Relaxed structures from a DFT study of these cases:
- the reaction [C5H5N]* + Ru(tmm)(CO)3 → [C5H5N]Ru(tmm)(CO)2* + CO (Ru(tmm)(CO)3 = tricarbonyl(trimethylenemethane)ruthenium) at a full inhibitor layer of pyridine (bound by pyridine → pyridine*; 2.5 per nm²) on bare Ru(0001)
- the reaction Ru(tmm)(CO)3 → Ru(tmm)(CO)2* + CO* (Ru(tmm)(CO)3 = tricarbonyl(trimethylenemethane)ruthenium) at a full inhibitor layer of pyridine (bound by pyridine → pyridine*; 2.5 per nm²) on bare Ru(0001)
- tricarbonyl(trimethylenemethane)ruthenium adsorbed on a full inhibitor layer of pyridine (bound by pyridine → pyridine*; 2.5 per nm²), less one molecule per cell, on bare Ru(0001)
- the reaction Ru(tmm)(CO)3 → Ru(tmm)(CO)2* + CO* (Ru(tmm)(CO)3 = tricarbonyl(trimethylenemethane)ruthenium) at a full inhibitor layer of pyridine (bound by pyridine → pyridine*; 2.5 per nm²), less one molecule per cell, on bare Ru(0001)
- the reaction Ru(tmm)(CO)3 → C7H5O3Ru* + H* (by C-H scission; Ru(tmm)(CO)3 = tricarbonyl(trimethylenemethane)ruthenium) at a full inhibitor layer of pyridine (bound by pyridine → pyridine*; 2.5 per nm²) on bare Ru(0001)
- tricarbonyl(trimethylenemethane)ruthenium adsorbed on a full inhibitor layer of pyridine (bound by pyridine → pyridine*; 2.5 per nm²) on bare Ru(0001)

They can include metastable forms and reference structures, such as a clean host or a free molecule. Learned potentials proposed many of the starting structures, and made any amorphous part.

A slab (C27H26N4O3Ru101), relaxed in r2SCAN+rVV10 with the first 50 atoms held:
161
Lattice="13.485 0 0 -6.7425 11.6784 0 0 0 27.5" pbc="T T F"
Ru 0 1.557 6
Ru 2.697 1.557 6
Ru 5.394 1.557 6
Ru 8.091 1.557 6
Ru 10.788 1.557 6
Ru -1.349 3.893 6
Ru 1.348 3.893 6
Ru 4.045 3.893 6
Ru 6.742 3.893 6
Ru 9.439 3.893 6
Ru -2.697 6.229 6
Ru 0 6.229 6
Ru 2.697 6.229 6
Ru 5.394 6.229 6
Ru 8.091 6.229 6
Ru -4.046 8.564 6
Ru -1.349 8.564 6
Ru 1.348 8.564 6
Ru 4.045 8.564 6
Ru 6.742 8.564 6
Ru -5.394 10.9 6
Ru -2.697 10.9 6
Ru 0 10.9 6
Ru 2.697 10.9 6
Ru 5.394 10.9 6
Ru 1.348 0.779 8.126
Ru 4.045 0.779 8.126
Ru 6.742 0.779 8.126
Ru 9.439 0.779 8.126
Ru 12.136 0.779 8.126
Ru 0 3.114 8.126
Ru 2.697 3.114 8.126
Ru 5.394 3.114 8.126
Ru 8.091 3.114 8.126
Ru 10.788 3.114 8.126
Ru -1.349 5.45 8.126
Ru 1.348 5.45 8.126
Ru 4.045 5.45 8.126
Ru 6.742 5.45 8.126
Ru 9.439 5.45 8.126
Ru -2.697 7.786 8.126
Ru 0 7.786 8.126
Ru 2.697 7.786 8.126
Ru 5.394 7.786 8.126
Ru 8.091 7.786 8.126
Ru -4.046 10.121 8.126
Ru -1.349 10.121 8.126
Ru 1.348 10.121 8.126
Ru 4.045 10.121 8.126
Ru 6.742 10.121 8.126
Ru 2.712 1.547 10.23
Ru 5.382 1.559 10.246
Ru 8.098 1.569 10.228
Ru 10.79 1.56 10.242
Ru -1.339 3.877 10.249
Ru 1.35 3.862 10.223
Ru 6.746 3.882 10.25
Ru 9.435 3.886 10.245
Ru -0.012 6.227 10.238
Ru 2.692 6.219 10.235
Ru 5.399 6.235 10.228
Ru 1.347 8.569 10.237
Ru 4.048 8.559 10.228
Ru 6.738 8.566 10.238
Ru 0.003 10.879 10.246
Ru 2.688 10.893 10.235
Ru 0.015 1.571 10.258
Ru 4.041 3.884 10.255
Ru -2.707 6.228 10.251
Ru 8.089 6.23 10.255
Ru -4.041 8.565 10.266
Ru -1.357 8.557 10.254
Ru -5.386 10.884 10.256
Ru -2.696 10.907 10.26
Ru 5.411 10.895 10.256
Ru 6.793 0.699 12.314
Ru 1.368 0.774 12.286
Ru 9.447 0.785 12.261
Ru 12.175 0.755 12.261
Ru 1.319 5.427 12.286
Ru 9.384 5.422 12.274
Ru -1.39 5.457 12.339
Ru 4.051 5.517 12.278
Ru 6.734 5.46 12.275
Ru 2.646 7.72 12.313
Ru -0.011 7.775 12.271
Ru 5.372 7.779 12.348
Ru -1.305 10.076 12.278
Ru 1.396 10.053 12.346
Ru 4.072 10.168 12.334
Ru 6.761 10.167 12.283
Ru 4.063 0.797 12.39
Ru 2.622 3.11 12.366
Ru 5.399 3.133 12.397
Ru 8.07 3.113 12.359
Ru 10.798 3.09 12.367
Ru -2.697 7.751 12.376
Ru 8.083 7.764 12.383
Ru -4.053 10.162 12.411
Ru -0.024 3.078 12.494
H 3.975 3.999 13.19
C 1.467 3.872 13.873
H 1.485 5.083 14.02
N -1.411 3.098 14.082
H -1.218 5.264 14.138
C -1.986 4.366 14.238
C 6.137 0.416 14.388
N 4.909 1.078 14.398
C 7.406 1.073 14.43
C 7.504 2.527 14.437
C 3.593 7.414 14.386
C 8.972 7.399 14.432
N 4.808 8.085 14.386
C 2.204 9.505 14.418
C 4.703 9.476 14.414
C 5.013 2.456 14.492
C 6.222 3.194 14.527
N -3.131 7.652 14.458
C 2.319 8.048 14.461
C 7.989 8.417 14.512
C -2.747 8.958 14.483
C -5.047 9.797 14.49
C 3.484 10.201 14.485
C -3.653 10.069 14.562
H 3.66 6.361 14.669
H 8.699 6.395 14.746
H 5.613 9.983 14.726
H -0.653 11.049 14.688
H 8.261 0.503 14.781
H 12.299 1.166 14.809
H 4.11 2.936 14.847
H -1.704 9.115 14.751
H -5.727 10.575 14.825
H 6.182 4.204 14.924
H 1.487 7.472 14.853
H 7.007 8.17 14.898
H -3.283 11.019 14.932
H 3.517 11.208 14.887
C 11.774 2.104 14.984
H 8.344 2.964 14.976
H 1.383 9.933 14.996
C 1.168 3.482 15.241
H 2.231 1.591 15.261
C 10.653 4.596 15.368
H -3.147 5.613 15.544
C 1.599 2.255 15.848
H 0.293 5.385 15.829
C 10.948 2.308 16.055
C 0.525 4.379 16.169
C 10.377 3.586 16.252
H 0.919 1.762 16.536
H 10.772 1.5 16.754
H -0.215 3.959 16.842
Ru 2.54 3.978 16.922
H 9.76 3.777 17.121
C 4.282 3.266 17.294
C 3.004 5.799 17.285
O 5.286 2.818 17.629
O 3.231 6.89 17.569
C 1.84 3.548 18.605
O 1.399 3.318 19.64

A slab (C27H26N4O3Ru101), relaxed in r2SCAN+rVV10 with the first 50 atoms held:
161
Lattice="13.485 0 0 -6.7425 11.6784 0 0 0 27.5" pbc="T T F"
Ru 0 1.557 6
Ru 2.697 1.557 6
Ru 5.394 1.557 6
Ru 8.091 1.557 6
Ru 10.788 1.557 6
Ru -1.349 3.893 6
Ru 1.348 3.893 6
Ru 4.045 3.893 6
Ru 6.742 3.893 6
Ru 9.439 3.893 6
Ru -2.697 6.229 6
Ru 0 6.229 6
Ru 2.697 6.229 6
Ru 5.394 6.229 6
Ru 8.091 6.229 6
Ru -4.046 8.564 6
Ru -1.349 8.564 6
Ru 1.348 8.564 6
Ru 4.045 8.564 6
Ru 6.742 8.564 6
Ru -5.394 10.9 6
Ru -2.697 10.9 6
Ru 0 10.9 6
Ru 2.697 10.9 6
Ru 5.394 10.9 6
Ru 1.348 0.779 8.126
Ru 4.045 0.779 8.126
Ru 6.742 0.779 8.126
Ru 9.439 0.779 8.126
Ru 12.136 0.779 8.126
Ru 0 3.114 8.126
Ru 2.697 3.114 8.126
Ru 5.394 3.114 8.126
Ru 8.091 3.114 8.126
Ru 10.788 3.114 8.126
Ru -1.349 5.45 8.126
Ru 1.348 5.45 8.126
Ru 4.045 5.45 8.126
Ru 6.742 5.45 8.126
Ru 9.439 5.45 8.126
Ru -2.697 7.786 8.126
Ru 0 7.786 8.126
Ru 2.697 7.786 8.126
Ru 5.394 7.786 8.126
Ru 8.091 7.786 8.126
Ru -4.046 10.121 8.126
Ru -1.349 10.121 8.126
Ru 1.348 10.121 8.126
Ru 4.045 10.121 8.126
Ru 6.742 10.121 8.126
Ru 2.707 1.559 10.237
Ru 5.39 1.56 10.23
Ru 8.096 1.566 10.231
Ru 10.793 1.562 10.245
Ru 1.354 3.872 10.236
Ru 4.042 3.885 10.242
Ru -2.697 6.228 10.235
Ru -0.009 6.23 10.238
Ru 2.699 6.22 10.243
Ru 5.394 6.239 10.222
Ru 8.09 6.235 10.248
Ru 1.354 8.572 10.238
Ru 4.05 8.562 10.234
Ru 6.737 8.568 10.242
Ru 2.691 10.899 10.238
Ru -0.004 1.566 10.261
Ru -1.341 3.889 10.266
Ru 6.752 3.881 10.258
Ru 9.441 3.881 10.258
Ru -4.043 8.563 10.268
Ru -1.358 8.562 10.258
Ru -5.386 10.887 10.259
Ru -2.697 10.9 10.256
Ru 0.005 10.876 10.256
Ru 5.407 10.902 10.26
Ru 6.792 0.705 12.324
Ru 1.337 0.769 12.284
Ru 4.065 0.809 12.342
Ru 9.454 0.782 12.267
Ru 12.166 0.783 12.279
Ru 5.371 3.153 12.337
Ru 1.312 5.434 12.302
Ru 9.425 5.436 12.267
Ru -1.354 5.471 12.272
Ru 4.068 5.457 12.261
Ru 6.712 5.482 12.282
Ru 2.65 7.717 12.318
Ru -0.012 7.764 12.271
Ru -1.314 10.081 12.283
Ru 6.754 10.175 12.283
Ru -0.022 3.096 12.369
Ru 2.686 3.129 12.35
Ru 8.045 3.083 12.395
Ru 10.797 3.1 12.387
Ru -2.687 7.731 12.397
Ru 5.375 7.775 12.356
Ru 8.082 7.775 12.4
Ru -4.049 10.15 12.409
Ru 1.397 10.059 12.36
Ru 4.074 10.169 12.356
H 8.08 4.675 13.314
C 1.469 3.857 13.812
H 1.507 5.017 14.078
C 5.846 0.401 14.371
N 4.623 1.068 14.388
C 4.722 2.451 14.426
C 7.22 2.486 14.447
C 3.604 7.37 14.389
N 4.8 8.074 14.393
C 2.154 9.415 14.424
C 4.656 9.464 14.427
C 7.118 1.035 14.477
C 5.933 3.175 14.494
N 10.663 3.164 14.529
C 8.935 7.374 14.468
N -3.161 7.576 14.492
C 2.31 7.963 14.465
C 7.983 8.421 14.523
C -2.733 8.869 14.502
C -5.012 9.786 14.494
C 3.41 10.145 14.5
H 10.453 5.223 14.612
C -3.609 10.012 14.555
H 11.032 1.154 14.706
H 3.804 2.955 14.706
H 3.705 6.313 14.653
H -0.957 11.027 14.651
C 0.644 3.256 14.847
H 8.63 6.386 14.794
H 1.493 7.361 14.847
H -1.692 8.993 14.792
H 5.545 9.994 14.761
H -5.67 10.583 14.829
H 7.947 0.464 14.884
H 1.661 1.324 14.87
H 5.903 4.19 14.877
H 6.992 8.206 14.906
H -3.227 10.957 14.922
H 3.39 11.137 14.933
H 8.024 2.921 15.037
H 1.315 9.82 14.993
C 10.38 4.305 15.188
C 10.723 2.036 15.26
C 0.936 1.947 15.399
H -0.219 5.134 15.531
C -0.064 4.089 15.79
H 0.116 1.413 15.869
H -0.878 3.634 16.336
C 10.052 4.338 16.533
C 10.424 1.988 16.611
Ru 1.841 3.503 16.674
H 9.825 5.293 16.99
H 10.485 1.043 17.135
C 3.497 2.627 17.135
C 2.399 5.262 17.213
C 10.052 3.158 17.264
O 4.428 2.085 17.527
O 2.676 6.313 17.582
C 0.971 3.011 18.244
H 9.798 3.151 18.316
O 0.406 2.738 19.207

A slab (C20H20N4Ru100), relaxed in r2SCAN+rVV10 with the first 50 atoms held:
144
Lattice="13.485 0 0 -6.7425 11.6784 0 0 0 22.5" pbc="T T F"
Ru 0 1.557 6
Ru 2.697 1.557 6
Ru 5.394 1.557 6
Ru 8.091 1.557 6
Ru 10.788 1.557 6
Ru -1.349 3.893 6
Ru 1.348 3.893 6
Ru 4.045 3.893 6
Ru 6.742 3.893 6
Ru 9.439 3.893 6
Ru -2.697 6.229 6
Ru 0 6.229 6
Ru 2.697 6.229 6
Ru 5.394 6.229 6
Ru 8.091 6.229 6
Ru -4.046 8.564 6
Ru -1.349 8.564 6
Ru 1.348 8.564 6
Ru 4.045 8.564 6
Ru 6.742 8.564 6
Ru -5.394 10.9 6
Ru -2.697 10.9 6
Ru 0 10.9 6
Ru 2.697 10.9 6
Ru 5.394 10.9 6
Ru 1.348 0.779 8.126
Ru 4.045 0.779 8.126
Ru 6.742 0.779 8.126
Ru 9.439 0.779 8.126
Ru 12.136 0.779 8.126
Ru 0 3.114 8.126
Ru 2.697 3.114 8.126
Ru 5.394 3.114 8.126
Ru 8.091 3.114 8.126
Ru 10.788 3.114 8.126
Ru -1.349 5.45 8.126
Ru 1.348 5.45 8.126
Ru 4.045 5.45 8.126
Ru 6.742 5.45 8.126
Ru 9.439 5.45 8.126
Ru -2.697 7.786 8.126
Ru 0 7.786 8.126
Ru 2.697 7.786 8.126
Ru 5.394 7.786 8.126
Ru 8.091 7.786 8.126
Ru -4.046 10.121 8.126
Ru -1.349 10.121 8.126
Ru 1.348 10.121 8.126
Ru 4.045 10.121 8.126
Ru 6.742 10.121 8.126
Ru -0.002 1.559 10.248
Ru 2.706 1.554 10.243
Ru 5.387 1.556 10.24
Ru 8.098 1.569 10.24
Ru -2.703 6.221 10.24
Ru -0.002 6.224 10.233
Ru 2.699 6.216 10.238
Ru 5.393 6.235 10.229
Ru 1.355 8.571 10.243
Ru 4.053 8.563 10.234
Ru 6.738 8.566 10.249
Ru 2.691 10.899 10.239
Ru 10.794 1.565 10.253
Ru -1.35 3.889 10.252
Ru 1.34 3.885 10.262
Ru 4.036 3.889 10.253
Ru 6.753 3.877 10.254
Ru 9.438 3.882 10.259
Ru 8.092 6.229 10.252
Ru -4.041 8.563 10.252
Ru -1.356 8.561 10.257
Ru -5.387 10.892 10.261
Ru -2.698 10.902 10.265
Ru 0.004 10.88 10.255
Ru 5.407 10.903 10.261
Ru 6.784 0.713 12.337
Ru 1.334 0.813 12.291
Ru 9.451 0.787 12.269
Ru 12.181 0.794 12.287
Ru 0.015 3.104 12.299
Ru 2.659 3.145 12.295
Ru 5.37 3.174 12.333
Ru -1.294 5.447 12.271
Ru 1.326 5.403 12.281
Ru 4.017 5.443 12.276
Ru 9.387 5.431 12.28
Ru 6.727 5.462 12.268
Ru 2.646 7.712 12.319
Ru -0.005 7.76 12.27
Ru -1.303 10.079 12.289
Ru 6.754 10.18 12.296
Ru 4.066 0.802 12.366
Ru 8.044 3.113 12.38
Ru 10.801 3.123 12.387
Ru -2.671 7.727 12.356
Ru 5.369 7.778 12.357
Ru 8.079 7.758 12.374
Ru 1.396 10.063 12.365
Ru -4.049 10.152 12.388
Ru 4.075 10.174 12.36
C 5.924 0.505 14.405
N 4.659 1.104 14.408
C 4.684 2.49 14.437
C 7.188 2.667 14.433
C 9.166 7.259 14.404
C 3.604 7.367 14.391
N -2.989 7.68 14.449
N 4.804 8.064 14.399
C -2.769 9.031 14.445
C 2.154 9.415 14.426
C 4.658 9.455 14.432
C 7.16 1.21 14.477
C 5.862 3.283 14.492
N 10.881 3.306 14.525
H -2.226 5.357 14.512
C 2.309 7.96 14.467
C 8.056 8.145 14.512
C -5.15 9.564 14.468
C -3.803 10.021 14.542
C 3.416 10.139 14.505
H 3.697 6.309 14.647
H 3.732 2.948 14.704
H 9.029 6.21 14.675
H -1.748 9.309 14.702
H -0.821 11.144 14.721
H 10.547 1.3 14.768
H 1.49 7.354 14.842
H 5.542 9.987 14.769
H 7.559 10.26 14.774
H 8.023 0.684 14.876
H 5.777 4.297 14.871
H 7.105 7.799 14.902
H -3.556 11.008 14.917
H 3.408 11.128 14.945
H 7.98 3.159 15.002
H 1.316 9.825 14.994
C -2.359 4.478 15.144
C 10.715 2.224 15.308
C -2.281 4.603 16.52
C 10.774 2.268 16.689
H -2.082 5.581 16.94
H 10.632 1.355 17.253
C 11.023 3.482 17.318
H 11.078 3.549 18.397

A slab (C27H26N4O3Ru101), relaxed in r2SCAN+rVV10 with the first 50 atoms held:
161
Lattice="13.485 0 0 -6.7425 11.6784 0 0 0 27.5" pbc="T T F"
Ru 0 1.557 6
Ru 2.697 1.557 6
Ru 5.394 1.557 6
Ru 8.091 1.557 6
Ru 10.788 1.557 6
Ru -1.349 3.893 6
Ru 1.348 3.893 6
Ru 4.045 3.893 6
Ru 6.742 3.893 6
Ru 9.439 3.893 6
Ru -2.697 6.229 6
Ru 0 6.229 6
Ru 2.697 6.229 6
Ru 5.394 6.229 6
Ru 8.091 6.229 6
Ru -4.046 8.564 6
Ru -1.349 8.564 6
Ru 1.348 8.564 6
Ru 4.045 8.564 6
Ru 6.742 8.564 6
Ru -5.394 10.9 6
Ru -2.697 10.9 6
Ru 0 10.9 6
Ru 2.697 10.9 6
Ru 5.394 10.9 6
Ru 1.348 0.779 8.126
Ru 4.045 0.779 8.126
Ru 6.742 0.779 8.126
Ru 9.439 0.779 8.126
Ru 12.136 0.779 8.126
Ru 0 3.114 8.126
Ru 2.697 3.114 8.126
Ru 5.394 3.114 8.126
Ru 8.091 3.114 8.126
Ru 10.788 3.114 8.126
Ru -1.349 5.45 8.126
Ru 1.348 5.45 8.126
Ru 4.045 5.45 8.126
Ru 6.742 5.45 8.126
Ru 9.439 5.45 8.126
Ru -2.697 7.786 8.126
Ru 0 7.786 8.126
Ru 2.697 7.786 8.126
Ru 5.394 7.786 8.126
Ru 8.091 7.786 8.126
Ru -4.046 10.121 8.126
Ru -1.349 10.121 8.126
Ru 1.348 10.121 8.126
Ru 4.045 10.121 8.126
Ru 6.742 10.121 8.126
Ru -0.001 1.545 10.244
Ru 2.709 1.544 10.246
Ru 5.389 1.551 10.244
Ru 8.093 1.563 10.237
Ru 10.797 1.562 10.244
Ru -1.357 3.882 10.24
Ru 1.346 3.894 10.25
Ru 6.758 3.887 10.232
Ru -2.713 6.227 10.239
Ru 0.009 6.222 10.227
Ru 2.692 6.214 10.235
Ru 5.393 6.233 10.238
Ru 1.347 8.574 10.248
Ru 4.054 8.56 10.235
Ru 6.734 8.562 10.248
Ru 2.684 10.89 10.241
Ru 4.037 3.889 10.252
Ru 9.447 3.882 10.256
Ru 8.081 6.229 10.265
Ru -4.046 8.567 10.25
Ru -1.36 8.563 10.254
Ru -5.387 10.887 10.26
Ru -2.694 10.912 10.276
Ru 0.001 10.885 10.257
Ru 5.402 10.888 10.263
Ru 6.763 0.721 12.346
Ru 1.361 0.766 12.274
Ru 9.457 0.8 12.268
Ru 12.177 0.761 12.278
Ru 0.003 3.043 12.33
Ru 2.704 3.124 12.271
Ru 5.376 3.16 12.305
Ru 4.011 5.443 12.266
Ru 9.399 5.437 12.278
Ru -1.387 5.454 12.315
Ru 6.715 5.452 12.279
Ru 2.641 7.722 12.313
Ru -2.702 7.753 12.33
Ru -0.005 7.789 12.266
Ru -1.305 10.083 12.292
Ru 4.065 10.161 12.347
Ru 6.754 10.171 12.296
Ru 4.064 0.833 12.419
Ru 8.073 3.106 12.358
Ru 10.806 3.084 12.379
Ru 1.33 5.399 12.366
Ru 5.364 7.774 12.363
Ru 8.076 7.756 12.376
Ru 1.389 10.071 12.366
Ru -4.046 10.156 12.376
N 0.633 4.998 14.347
C 6.009 0.66 14.445
C 4.913 2.746 14.385
C 7.424 2.743 14.44
C -1.897 3.449 14.448
C 6.151 3.447 14.418
C 0.606 3.605 14.417
C -0.624 5.609 14.399
C 9.135 7.312 14.404
C 3.567 7.403 14.397
N -3.016 7.733 14.413
N 4.782 8.078 14.396
C -2.801 9.084 14.396
C 2.168 9.486 14.432
C 4.666 9.47 14.434
C 7.288 1.29 14.451
C -0.582 2.824 14.485
C -1.853 4.902 14.466
C 2.289 8.028 14.466
C 8.027 8.195 14.519
C -5.183 9.612 14.459
C -3.834 10.065 14.509
C 3.443 10.185 14.504
N 4.773 1.346 14.568
H 4.021 3.303 14.646
H -1.776 9.377 14.634
H 1.549 3.149 14.717
H 6.126 4.49 14.731
H 3.631 6.348 14.675
H 8.992 6.272 14.698
H -0.625 6.652 14.711
H 8.13 0.703 14.808
H 5.564 9.983 14.761
H -5.945 10.313 14.783
H -0.78 11.315 14.796
H -0.491 1.812 14.863
H -2.697 5.447 14.86
H 1.472 7.432 14.855
H 7.081 7.849 14.919
H -3.581 11.039 14.905
H 3.472 11.195 14.901
H 10.805 2.972 15.037
H 8.221 3.173 15.043
H 1.339 9.914 15
O 0.99 0.582 16.284
C 2.116 0.841 16.375
Ru 3.913 1.217 16.731
H -1.299 10.427 16.668
C 3.66 3.062 16.974
H 6.735 0.819 17.117
O 3.536 4.179 17.23
C -2.097 10.823 17.287
C 0.094 3.705 17.548
H -2.881 10.121 17.547
O -0.959 4.101 17.617
C 5.925 1.15 17.757
C 4.963 0.195 18.199
H 6.132 2.009 18.383
C 3.821 0.765 18.861
H 3.003 0.111 19.136
H 3.969 1.625 19.503

A slab (C26H26N4O2Ru101), relaxed in r2SCAN+rVV10 with the first 50 atoms held:
159
Lattice="13.485 0 0 -6.7425 11.6784 0 0 0 27.5" pbc="T T F"
Ru 0 1.557 6
Ru 2.697 1.557 6
Ru 5.394 1.557 6
Ru 8.091 1.557 6
Ru 10.788 1.557 6
Ru -1.349 3.893 6
Ru 1.348 3.893 6
Ru 4.045 3.893 6
Ru 6.742 3.893 6
Ru 9.439 3.893 6
Ru -2.697 6.229 6
Ru 0 6.229 6
Ru 2.697 6.229 6
Ru 5.394 6.229 6
Ru 8.091 6.229 6
Ru -4.046 8.564 6
Ru -1.349 8.564 6
Ru 1.348 8.564 6
Ru 4.045 8.564 6
Ru 6.742 8.564 6
Ru -5.394 10.9 6
Ru -2.697 10.9 6
Ru 0 10.9 6
Ru 2.697 10.9 6
Ru 5.394 10.9 6
Ru 1.348 0.779 8.126
Ru 4.045 0.779 8.126
Ru 6.742 0.779 8.126
Ru 9.439 0.779 8.126
Ru 12.136 0.779 8.126
Ru 0 3.114 8.126
Ru 2.697 3.114 8.126
Ru 5.394 3.114 8.126
Ru 8.091 3.114 8.126
Ru 10.788 3.114 8.126
Ru -1.349 5.45 8.126
Ru 1.348 5.45 8.126
Ru 4.045 5.45 8.126
Ru 6.742 5.45 8.126
Ru 9.439 5.45 8.126
Ru -2.697 7.786 8.126
Ru 0 7.786 8.126
Ru 2.697 7.786 8.126
Ru 5.394 7.786 8.126
Ru 8.091 7.786 8.126
Ru -4.046 10.121 8.126
Ru -1.349 10.121 8.126
Ru 1.348 10.121 8.126
Ru 4.045 10.121 8.126
Ru 6.742 10.121 8.126
Ru -0.001 1.546 10.245
Ru 2.709 1.544 10.245
Ru 5.389 1.552 10.245
Ru 8.093 1.563 10.236
Ru 10.797 1.562 10.244
Ru -1.357 3.882 10.241
Ru 6.758 3.887 10.233
Ru -2.713 6.227 10.239
Ru 0.009 6.222 10.226
Ru 2.692 6.214 10.235
Ru 5.393 6.233 10.237
Ru -4.046 8.567 10.25
Ru 1.347 8.574 10.248
Ru 4.054 8.56 10.235
Ru 6.734 8.562 10.247
Ru 2.685 10.89 10.241
Ru 1.345 3.894 10.251
Ru 4.036 3.889 10.252
Ru 9.447 3.882 10.256
Ru 8.081 6.228 10.264
Ru -1.361 8.563 10.254
Ru -5.387 10.887 10.26
Ru -2.694 10.913 10.275
Ru 0.001 10.885 10.256
Ru 5.402 10.888 10.263
Ru 6.763 0.721 12.345
Ru 1.36 0.767 12.275
Ru 9.457 0.8 12.268
Ru 12.176 0.761 12.278
Ru 0.004 3.043 12.333
Ru 2.704 3.123 12.271
Ru 5.374 3.161 12.307
Ru 4.01 5.443 12.266
Ru 9.398 5.438 12.277
Ru -1.387 5.454 12.313
Ru 6.715 5.453 12.278
Ru 2.639 7.722 12.312
Ru -2.702 7.754 12.33
Ru -0.006 7.789 12.265
Ru -1.305 10.083 12.291
Ru 4.065 10.162 12.347
Ru 6.754 10.171 12.295
Ru 4.064 0.832 12.42
Ru 8.073 3.105 12.358
Ru 10.806 3.084 12.379
Ru 1.331 5.399 12.365
Ru 5.365 7.774 12.362
Ru 8.074 7.755 12.376
Ru 1.388 10.071 12.365
Ru -4.045 10.155 12.372
N 0.628 5.002 14.341
C 6.015 0.66 14.442
C 7.294 1.293 14.449
C 4.914 2.743 14.388
C 7.425 2.746 14.44
C 6.15 3.447 14.419
C 0.602 3.61 14.424
C -0.628 5.614 14.396
C 9.134 7.311 14.402
C 3.572 7.398 14.396
N -3.017 7.731 14.414
N 4.786 8.074 14.396
C -2.801 9.082 14.396
C 2.173 9.48 14.43
C 4.67 9.466 14.435
C -0.583 2.83 14.496
C -1.898 3.454 14.45
C -1.856 4.906 14.467
C 2.294 8.023 14.466
C 8.027 8.194 14.52
C -5.183 9.61 14.458
C -3.834 10.062 14.506
C 3.447 10.18 14.506
N 4.777 1.342 14.571
H -1.777 9.374 14.635
H 1.547 3.156 14.721
H 4.022 3.297 14.653
H 6.124 4.49 14.733
H 3.637 6.343 14.671
H 8.991 6.269 14.692
H -0.627 6.658 14.704
H 8.137 0.708 14.807
H 5.567 9.979 14.762
H -5.945 10.311 14.78
H -0.771 11.315 14.794
H -0.494 1.818 14.874
H -2.702 5.452 14.856
H 1.477 7.426 14.855
H 7.08 7.848 14.918
H -3.58 11.038 14.897
H 3.475 11.19 14.902
H 10.799 2.975 15.03
H 8.22 3.177 15.046
H 1.339 9.91 14.991
O 1 0.572 16.287
C 2.129 0.82 16.377
Ru 3.925 1.201 16.734
H -1.274 10.415 16.662
C 3.644 3.04 16.985
H 6.749 0.819 17.105
O 3.472 4.149 17.253
C -2.072 10.81 17.282
H -2.853 10.106 17.544
C 5.941 1.144 17.751
C 4.987 0.181 18.195
H 6.147 2.002 18.379
C 3.846 0.742 18.864
H 3.033 0.083 19.142
H 3.991 1.602 19.506
